Relaxed structures from a DFT study of the gas-phase silylation Cu(iPr-amd) + Si2H6 → Cu(SiH3) + SiH3N(C(CH3)(NCH(CH3)2))(CH(CH3)2); iPr-amd: N,N'-diisopropylacetamidinate

They can include metastable forms and fragments. Learned potentials proposed many of the starting structures.

A free molecule (8 C, 20 H, 2 N and 1 Si atoms, singlet), relaxed in ωB97X-D3(BJ):
31
pbc="F F F"
C -0.924 1.344 1.116
H -1.986 1.276 0.833
H -0.572 2.355 0.861
H -0.85 1.215 2.201
C -0.118 0.294 0.391
N -0.053 0.313 -0.991
C -0.727 1.302 -1.838
H -1.298 1.965 -1.174
C -1.73 0.633 -2.781
H -2.28 1.389 -3.364
H -2.459 0.036 -2.211
H -1.218 -0.036 -3.489
C 0.284 2.169 -2.591
H -0.229 2.947 -3.18
H 0.884 1.559 -3.283
H 0.972 2.663 -1.886
N 0.547 -0.664 0.917
Si 0.972 -1.01 -1.557
H 0.957 -0.834 -3.04
H 2.391 -0.893 -1.146
H 0.421 -2.361 -1.299
C 0.628 -0.921 2.346
H 0.598 0.026 2.919
C -0.549 -1.794 2.791
H -0.554 -2.735 2.22
H -0.48 -2.036 3.864
H -1.51 -1.286 2.613
C 1.966 -1.598 2.639
H 2.081 -1.8 3.716
H 2.802 -0.963 2.309
H 2.032 -2.553 2.093

The products' complex (8 C, 1 Cu, 23 H, 2 N and 2 Si atoms, singlet), relaxed in ωB97X-D3(BJ):
36
pbc="F F F"
Cu 1.886 0.799 -0.517
C -1.864 -1.373 -0.741
H -2.716 -1.365 -0.056
H -1.563 -2.423 -0.878
H -2.192 -0.989 -1.717
C -0.68 -0.587 -0.217
N 0.405 -0.445 -0.903
C 0.589 -1.106 -2.205
H -0.17 -1.889 -2.354
C 0.441 -0.067 -3.317
H -0.555 0.401 -3.293
H 1.193 0.731 -3.193
H 0.587 -0.53 -4.305
C 1.962 -1.776 -2.232
H 2.116 -2.301 -3.188
H 2.763 -1.025 -2.12
H 2.061 -2.503 -1.412
N -0.749 -0.055 1.05
C -2.055 0.337 1.635
H -2.768 0.418 0.803
C -2.576 -0.697 2.634
H -2.657 -1.693 2.173
H -1.899 -0.781 3.497
H -3.57 -0.406 3.007
C -1.959 1.734 2.253
H -2.955 2.067 2.581
H -1.57 2.46 1.524
H -1.303 1.747 3.138
Si 3.598 2.266 -0.23
H 3.181 3.705 -0.099
H 4.393 2.032 1.027
H 4.652 2.31 -1.301
Si 0.715 0.218 2.007
H 0.314 -0.058 3.412
H 1.74 -0.767 1.598
H 1.206 1.611 1.938

The reactants' complex (8 C, 1 Cu, 23 H, 2 N and 2 Si atoms, singlet), relaxed in ωB97X-D3(BJ):
36
pbc="F F F"
Cu 0.784 0.327 0.886
C -1.675 -0.695 -1.99
H -1.127 -1.162 -2.821
H -2.385 -1.441 -1.6
H -2.249 0.154 -2.382
C -0.72 -0.279 -0.897
N 0.137 -1.119 -0.329
C 0.335 -2.495 -0.74
H -0.588 -2.886 -1.206
C 1.47 -2.602 -1.765
H 1.252 -1.997 -2.659
H 1.628 -3.646 -2.084
H 2.408 -2.227 -1.327
C 0.624 -3.348 0.495
H -0.201 -3.274 1.22
H 0.762 -4.408 0.227
H 1.544 -3 0.991
N -0.638 0.944 -0.385
C -1.507 2.054 -0.721
H -1.778 2.012 -1.793
C -2.8 2.013 0.101
H -3.459 2.864 -0.139
H -2.561 2.051 1.177
H -3.356 1.081 -0.087
C -0.749 3.362 -0.499
H -1.36 4.231 -0.789
H -0.482 3.474 0.564
H 0.181 3.374 -1.087
Si 1.193 1.833 2.53
H 1.732 1.522 3.882
H -0.247 2.156 2.724
H 1.921 3.01 1.996
Si 2.648 -0.285 2.025
H 3.24 -0.995 0.858
H 2.327 -1.251 3.105
H 3.697 0.646 2.52
